Relaxed structures: Pbam Ru5Si3(010) on R-3c InF3(10-14)

2 cells of Ru5Si3(010) on 1 of InF3(10-14), with [100] along [1-210]; the film is strained by −2.9% and −4.5% in the plane and +4.6% along its normal. The learned potential PET-MAD placed the film on the substrate, for up to three pairs of terminations. DFT then relaxed up to 6 Å on each side of the interface, with the rest of the substrate held and the rest of the film rigid, and the same atoms of each slab alone.

The interface (42 F, 14 In, 30 Ru and 18 Si atoms), relaxed in r2SCAN+rVV10:
104
Lattice="5.0827 0 0 0 7.6715 0 0 0 48" pbc="T T F"
F 1.116 3.408 6.608
F 3.954 7.295 6.646
In 0.065 2.79 8.113
In 5.019 6.635 8.123
F 0.828 0.858 8.242
F 4.273 4.696 8.217
F 3.441 2.084 9.031
F 1.65 5.92 9.03
F 0.933 3.143 9.967
F 4.158 6.971 9.982
In 2.567 2.33 10.935
In 2.513 6.166 10.938
F 1.75 0.426 10.959
F 3.331 4.262 10.953
F 4.245 1.588 11.88
F 0.838 5.421 11.88
F 1.673 2.641 12.793
F 3.409 6.476 12.793
In 0 1.873 13.761
F 4.277 3.791 13.761
In 0 5.709 13.761
F 0.805 7.627 13.761
F 3.409 1.105 14.729
F 1.673 4.941 14.729
F 0.868 2.172 15.628
F 4.215 6.008 15.628
In 2.541 1.405 16.596
F 3.347 3.323 16.596
In 2.541 5.24 16.596
F 1.736 7.158 16.596
F 4.215 0.637 17.564
F 0.868 4.473 17.564
F 1.673 1.704 18.463
F 3.409 5.54 18.463
In 0 0.936 19.431
F 4.277 2.854 19.431
In 0 4.772 19.431
F 0.805 6.69 19.431
F 3.409 0.169 20.399
F 1.673 4.004 20.399
F 0.948 1.167 21.283
F 4.214 5.128 21.278
F 3.37 2.433 22.144
In 2.531 4.312 22.205
In 2.671 0.503 22.343
F 1.871 6.273 22.381
F 0.773 3.849 23.251
F 4.295 0.155 23.629
F 1.714 0.888 24.134
F 3.3 4.434 24.064
In 5.051 4.258 25.106
F 4.198 2.368 25.367
In 0.227 0.452 25.544
F 4.222 6.128 25.531
F 1.632 3.052 25.738
F 1.587 5.627 25.67
Si 1.616 2.671 27.431
Si 1.629 5.958 27.401
Ru 4.027 2.232 27.658
Ru 4.019 6.409 27.69
Ru 1.275 0.474 28.057
Si 3.256 4.32 28.565
Ru 0.561 4.33 28.71
Si 3.548 0.493 29.1
Ru 2.402 2.445 29.856
Ru 2.397 6.209 29.869
Ru 5.042 2.085 30.143
Ru 5.041 6.574 30.155
Si 1.107 4.331 31.069
Ru 3.761 4.327 31.143
Si 1.07 0.496 31.469
Ru 3.382 0.494 31.574
Si 4.333 2.442 32.554
Ru 1.82 2.546 32.551
Ru 1.82 6.116 32.556
Si 4.331 6.214 32.557
Ru 0.056 0.493 33.685
Ru 0.056 4.328 33.685
Si 2.433 0.496 34.005
Si 2.433 4.331 34.005
Ru 3.545 2.411 34.88
Ru 3.545 6.247 34.88
Ru 1.003 2.409 35.363
Ru 1.003 6.245 35.363
Si 4.971 0.493 36.238
Si 4.971 4.329 36.238
Ru 2.599 0.492 36.551
Ru 2.599 4.327 36.551
Si 1.76 2.411 37.642
Si 1.76 6.246 37.642
Ru 4.319 2.411 37.683
Ru 4.319 6.247 37.683
Ru 0.916 0.493 38.777
Ru 0.916 4.329 38.777
Si 3.565 0.494 38.973
Si 3.565 4.33 38.973
Ru 2.489 2.413 39.936
Ru 2.489 6.248 39.936
Ru 5.029 2.41 40.451
Ru 5.029 6.245 40.451
Si 1.364 0.494 41.193
Si 1.364 4.329 41.193
Ru 3.763 0.493 41.393
Ru 3.763 4.329 41.393

The slab of R-3c InF3(10-14) alone (42 F and 14 In atoms), relaxed in r2SCAN+rVV10:
56
Lattice="5.0827 0 0 0 7.6715 0 0 0 33.6" pbc="T T F"
F 1.116 3.408 6.744
F 3.954 7.295 6.782
In 0.065 2.79 8.249
In 5.019 6.635 8.259
F 0.828 0.858 8.378
F 4.273 4.696 8.353
F 3.441 2.084 9.167
F 1.65 5.92 9.166
F 0.933 3.143 10.103
F 4.158 6.971 10.118
F 1.75 0.426 11.095
In 2.567 2.33 11.072
F 3.331 4.262 11.089
In 2.513 6.166 11.074
F 4.245 1.588 12.016
F 0.838 5.421 12.016
F 1.673 2.641 12.929
F 3.409 6.476 12.929
In 0 1.873 13.897
F 4.277 3.791 13.897
In 0 5.709 13.897
F 0.805 7.627 13.897
F 3.409 1.105 14.865
F 1.673 4.941 14.865
F 0.868 2.172 15.764
F 4.215 6.008 15.764
In 2.541 1.405 16.732
F 3.347 3.323 16.732
In 2.541 5.24 16.732
F 1.736 7.158 16.732
F 4.215 0.637 17.7
F 0.868 4.473 17.7
F 1.673 1.704 18.599
F 3.409 5.54 18.599
In 0 0.936 19.567
F 4.277 2.854 19.567
In 0 4.772 19.567
F 0.805 6.69 19.567
F 3.409 0.169 20.535
F 1.673 4.004 20.535
F 0.847 1.203 21.443
F 4.232 5.074 21.434
F 3.311 2.386 22.333
In 2.528 0.472 22.407
In 2.566 4.319 22.387
F 1.747 6.22 22.385
F 0.884 3.55 23.304
F 4.143 7.316 23.394
F 1.627 0.702 24.297
F 3.379 4.567 24.309
F 4.168 1.953 24.942
In 5.002 0.064 25.247
In 0.018 3.807 25.164
F 0.686 5.766 25.231
F 1.113 2.948 26.515
F 3.951 7.305 26.805

The strained slab of Pbam Ru5Si3(010) alone (30 Ru and 18 Si atoms), relaxed in r2SCAN+rVV10:
48
Lattice="5.0827 0 0 0 7.6715 0 0 0 26.88" pbc="T T F"
Si 1.671 2.606 6.493
Si 1.671 6.055 6.493
Ru 4.136 2.288 6.666
Ru 4.136 6.373 6.665
Ru 1.239 0.495 7.292
Si 3.305 4.331 7.545
Ru 0.64 4.331 7.703
Si 3.74 0.495 8.058
Ru 2.479 2.436 8.848
Ru 2.479 6.226 8.848
Ru 0.005 2.22 9.236
Ru 0.005 6.441 9.236
Si 1.125 4.331 10.092
Ru 3.69 4.33 10.197
Si 1.077 0.495 10.381
Ru 3.406 0.495 10.505
Ru 1.813 2.514 11.546
Ru 1.812 6.149 11.545
Si 4.316 2.433 11.559
Si 4.316 6.227 11.559
Ru 0.059 0.494 12.666
Ru 0.059 4.33 12.666
Si 2.436 0.497 12.986
Si 2.436 4.333 12.986
Ru 3.549 2.413 13.86
Ru 3.549 6.248 13.86
Ru 1.006 2.411 14.344
Ru 1.006 6.247 14.344
Si 4.974 0.494 15.219
Si 4.974 4.33 15.219
Ru 2.602 0.493 15.532
Ru 2.602 4.329 15.532
Si 1.763 2.412 16.623
Si 1.763 6.248 16.623
Ru 4.323 2.412 16.664
Ru 4.323 6.248 16.664
Ru 0.919 0.494 17.758
Ru 0.919 4.33 17.758
Si 3.568 0.496 17.954
Si 3.568 4.331 17.954
Ru 2.492 2.414 18.917
Ru 2.492 6.25 18.917
Ru 5.032 2.411 19.432
Ru 5.032 6.247 19.432
Si 1.367 0.495 20.174
Si 1.367 4.331 20.174
Ru 3.766 0.494 20.374
Ru 3.766 4.33 20.374

The interface (42 F, 14 In, 30 Ru and 18 Si atoms), relaxed in r2SCAN+rVV10:
104
Lattice="5.0827 0 0 0 7.6715 0 0 0 50.4" pbc="T T F"
F 1.116 3.408 7.611
F 3.954 7.295 7.649
In 0.065 2.79 9.116
In 5.019 6.635 9.126
F 0.828 0.858 9.245
F 4.273 4.696 9.22
F 3.441 2.084 10.034
F 1.65 5.92 10.033
F 0.933 3.143 10.97
F 4.158 6.971 10.985
In 2.567 2.33 11.939
In 2.513 6.166 11.941
F 1.75 0.426 11.962
F 3.331 4.262 11.956
F 4.245 1.588 12.883
F 0.838 5.421 12.883
F 1.673 2.641 13.796
F 3.409 6.476 13.796
In 0 1.873 14.765
F 4.277 3.791 14.765
In 0 5.709 14.765
F 0.805 7.627 14.765
F 3.409 1.105 15.733
F 1.673 4.941 15.733
F 0.868 2.172 16.631
F 4.215 6.008 16.631
In 2.541 1.405 17.599
F 3.347 3.323 17.599
In 2.541 5.24 17.599
F 1.736 7.158 17.599
F 4.215 0.637 18.567
F 0.868 4.473 18.567
F 1.673 1.704 19.466
F 3.409 5.54 19.466
In 0 0.936 20.434
F 4.277 2.854 20.434
In 0 4.772 20.434
F 0.805 6.69 20.434
F 3.409 0.169 21.402
F 1.673 4.004 21.402
F 0.79 1.25 22.312
F 4.214 5.057 22.295
In 2.484 0.473 23.193
F 3.286 2.384 23.154
In 2.582 4.317 23.329
F 1.72 6.208 23.268
F 4.144 7.28 24.112
F 1.008 3.676 24.494
F 1.633 0.726 25.036
F 3.582 4.675 25.174
F 4.059 2.014 25.761
In 4.91 0.167 25.906
In 0.058 3.858 26.382
F 0.632 6.064 26.612
F 3.35 7.16 27.285
F 0.808 0.996 27.527
Ru 0.924 3.066 28.806
Si 3.561 6.949 29.033
Ru 0.924 7.004 28.978
Si 3.613 3.103 29.142
Ru 2.137 4.982 29.752
Ru 2.186 1.227 29.959
Ru 4.69 5.034 30.319
Ru 4.699 1.204 30.388
Si 0.568 3.131 31.413
Si 0.563 6.937 31.422
Ru 3.031 3.141 31.531
Ru 3.036 6.926 31.477
Ru 1.387 1.196 32.637
Si 3.868 1.189 32.647
Ru 1.395 5.038 32.648
Si 3.929 5.04 32.643
Ru 4.723 3.112 33.748
Ru 4.714 6.956 33.746
Si 2.003 3.115 34.144
Si 2.003 6.958 34.13
Ru 3.134 1.201 34.944
Ru 3.134 5.037 34.944
Ru 0.592 1.199 35.428
Ru 0.592 5.035 35.428
Si 4.56 3.118 36.303
Si 4.56 6.954 36.303
Ru 2.183 3.117 36.621
Ru 2.183 6.953 36.621
Si 1.357 1.2 37.716
Ru 3.899 1.201 37.737
Si 1.357 5.036 37.716
Ru 3.899 5.037 37.737
Ru 0.547 3.119 38.842
Ru 0.547 6.954 38.842
Si 3.27 3.119 39.212
Si 3.27 6.955 39.212
Ru 2.117 1.202 40.021
Ru 2.117 5.038 40.021
Ru 4.639 1.201 40.468
Ru 4.639 5.037 40.468
Si 0.728 3.119 41.336
Si 0.728 6.955 41.336
Ru 3.117 3.12 41.793
Ru 3.117 6.956 41.793
Ru 1.263 1.203 42.659
Ru 1.263 5.039 42.659
Si 3.924 1.204 42.82
Si 3.924 5.04 42.82

The strained slab of Pbam Ru5Si3(010) alone (30 Ru and 18 Si atoms), relaxed in r2SCAN+rVV10:
48
Lattice="5.0827 0 0 0 7.6715 0 0 0 28" pbc="T T F"
Ru 0.994 3.116 7.089
Ru 0.994 6.952 7.089
Si 3.628 3.117 7.203
Si 3.628 6.952 7.203
Ru 2.273 1.199 8.033
Ru 2.273 5.035 8.033
Ru 4.766 1.199 8.452
Ru 4.766 5.035 8.452
Si 0.649 3.117 9.518
Si 0.649 6.952 9.518
Ru 3.131 3.116 9.659
Ru 3.131 6.952 9.659
Ru 1.484 1.199 10.719
Ru 1.484 5.035 10.719
Si 4.011 1.198 10.781
Si 4.011 5.034 10.781
Ru 4.829 3.116 11.883
Ru 4.829 6.952 11.883
Si 2.095 3.117 12.27
Si 2.095 6.953 12.27
Ru 3.237 1.2 13.073
Ru 3.237 5.035 13.073
Ru 0.695 1.198 13.557
Ru 0.695 5.033 13.557
Si 4.663 3.117 14.432
Si 4.663 6.953 14.432
Ru 2.286 3.116 14.75
Ru 2.286 6.952 14.75
Si 1.46 1.199 15.845
Si 1.46 5.035 15.845
Ru 4.002 1.199 15.866
Ru 4.002 5.035 15.866
Ru 0.65 3.117 16.971
Ru 0.65 6.953 16.971
Si 3.373 3.118 17.341
Si 3.373 6.954 17.341
Ru 2.22 1.2 18.15
Ru 2.22 5.036 18.15
Ru 4.742 1.2 18.597
Ru 4.742 5.035 18.597
Si 0.831 3.118 19.465
Si 0.831 6.953 19.465
Ru 3.219 3.119 19.922
Ru 3.219 6.955 19.922
Ru 1.365 1.202 20.788
Ru 1.365 5.038 20.788
Si 4.027 1.202 20.948
Si 4.027 5.038 20.948

The interface (42 F, 14 In, 30 Ru and 18 Si atoms), relaxed in r2SCAN+rVV10:
104
Lattice="5.0827 0 0 0 7.6715 0 0 0 50.4" pbc="T T F"
F 1.116 3.408 7.685
F 3.954 7.295 7.723
In 0.065 2.79 9.19
In 5.019 6.635 9.201
F 0.828 0.858 9.319
F 4.273 4.696 9.295
F 3.441 2.084 10.108
F 1.65 5.92 10.107
F 0.933 3.143 11.045
F 4.158 6.971 11.059
F 1.75 0.426 12.036
In 2.567 2.33 12.013
F 3.331 4.262 12.03
In 2.513 6.166 12.015
F 4.245 1.588 12.957
F 0.838 5.421 12.957
F 1.673 2.641 13.871
F 3.409 6.476 13.871
In 0 1.873 14.839
F 4.277 3.791 14.839
In 0 5.709 14.839
F 0.805 7.627 14.839
F 3.409 1.105 15.807
F 1.673 4.941 15.807
F 0.868 2.172 16.706
F 4.215 6.008 16.706
In 2.541 1.405 17.673
F 3.347 3.323 17.673
In 2.541 5.24 17.673
F 1.736 7.158 17.673
F 4.215 0.637 18.642
F 0.868 4.473 18.642
F 1.673 1.704 19.54
F 3.409 5.54 19.54
In 0 0.936 20.508
F 4.277 2.854 20.508
In 0 4.772 20.508
F 0.805 6.69 20.508
F 3.409 0.169 21.476
F 1.673 4.004 21.476
F 0.852 1.236 22.376
F 4.236 5.054 22.38
In 2.547 0.514 23.332
F 3.33 2.429 23.294
In 2.53 4.349 23.334
F 1.754 6.265 23.258
F 0.961 3.498 24.403
F 4.148 7.356 24.364
F 1.653 0.816 25.189
F 3.439 4.691 25.174
F 0.934 5.77 25.892
F 4.256 1.944 25.978
In 5.08 3.9 26.185
In 0.018 7.669 26.179
F 2.422 3.51 27.514
F 2.437 7.455 27.549
Ru 4.337 3.638 28.746
Ru 4.336 7.427 28.742
Si 1.506 3.596 28.907
Si 1.501 7.441 28.924
Si 3.497 1.684 29.974
Si 3.49 5.518 29.979
Ru 0.861 1.688 30.162
Ru 0.873 5.52 30.164
Ru 2.617 3.598 31.08
Ru 2.621 7.443 31.081
Si 0.267 3.607 31.617
Si 0.269 7.435 31.616
Ru 4.191 1.684 32.357
Ru 4.185 5.521 32.359
Ru 1.673 1.687 32.82
Ru 1.672 5.523 32.818
Si 2.772 3.604 33.707
Si 2.769 7.441 33.712
Ru 0.064 3.605 34.049
Ru 0.063 7.44 34.048
Si 0.896 1.686 35.132
Ru 3.438 1.688 35.135
Si 0.896 5.522 35.132
Ru 3.438 5.524 35.135
Ru 1.716 3.597 36.254
Ru 1.716 7.433 36.254
Si 4.093 3.6 36.573
Si 4.093 7.436 36.573
Ru 0.123 1.681 37.448
Ru 0.123 5.516 37.448
Ru 2.679 1.681 37.937
Ru 2.679 5.517 37.937
Si 1.493 3.598 38.706
Si 1.493 7.434 38.706
Ru 4.23 3.597 39.199
Ru 4.23 7.432 39.199
Ru 0.976 1.681 40.179
Ru 0.976 5.517 40.179
Si 3.45 1.679 40.256
Si 3.45 5.515 40.256
Si 0.094 3.601 41.538
Si 0.094 7.437 41.538
Ru 2.544 3.599 41.566
Ru 2.544 7.434 41.566
Ru 4.175 1.683 42.533
Ru 4.175 5.519 42.533
Ru 1.567 1.678 42.746
Ru 1.567 5.514 42.746

The strained slab of Pbam Ru5Si3(010) alone (30 Ru and 18 Si atoms), relaxed in r2SCAN+rVV10:
48
Lattice="5.0827 0 0 0 7.6715 0 0 0 26.88" pbc="T T F"
Si 1.836 3.633 6.521
Si 1.835 7.469 6.521
Ru 4.34 3.634 6.584
Ru 4.34 7.468 6.584
Si 3.423 1.715 7.623
Si 3.424 5.551 7.623
Ru 0.885 1.716 7.736
Ru 0.886 5.551 7.736
Ru 2.613 3.633 8.823
Ru 2.613 7.469 8.823
Si 0.201 3.633 9.121
Si 0.2 7.469 9.121
Ru 4.199 1.715 9.981
Ru 4.2 5.551 9.981
Ru 1.67 1.715 10.437
Ru 1.67 5.551 10.437
Si 2.719 3.634 11.41
Si 2.719 7.469 11.41
Ru 0.05 3.633 11.633
Ru 0.05 7.469 11.633
Si 0.884 1.715 12.742
Ru 3.426 1.717 12.744
Si 0.884 5.551 12.742
Ru 3.426 5.552 12.744
Ru 1.704 3.626 13.863
Ru 1.704 7.462 13.863
Si 4.08 3.629 14.183
Si 4.08 7.465 14.183
Ru 0.111 1.709 15.057
Ru 0.111 5.545 15.057
Ru 2.667 1.71 15.546
Ru 2.667 5.545 15.546
Si 1.48 3.627 16.315
Si 1.48 7.463 16.315
Ru 4.218 3.625 16.809
Ru 4.218 7.461 16.809
Ru 0.964 1.71 17.788
Ru 0.964 5.545 17.788
Si 3.438 1.708 17.866
Si 3.438 5.544 17.866
Si 0.082 3.63 19.148
Si 0.082 7.466 19.148
Ru 2.532 3.627 19.175
Ru 2.532 7.463 19.175
Ru 4.163 1.712 20.143
Ru 4.163 5.548 20.143
Ru 1.555 1.707 20.355
Ru 1.555 5.543 20.355
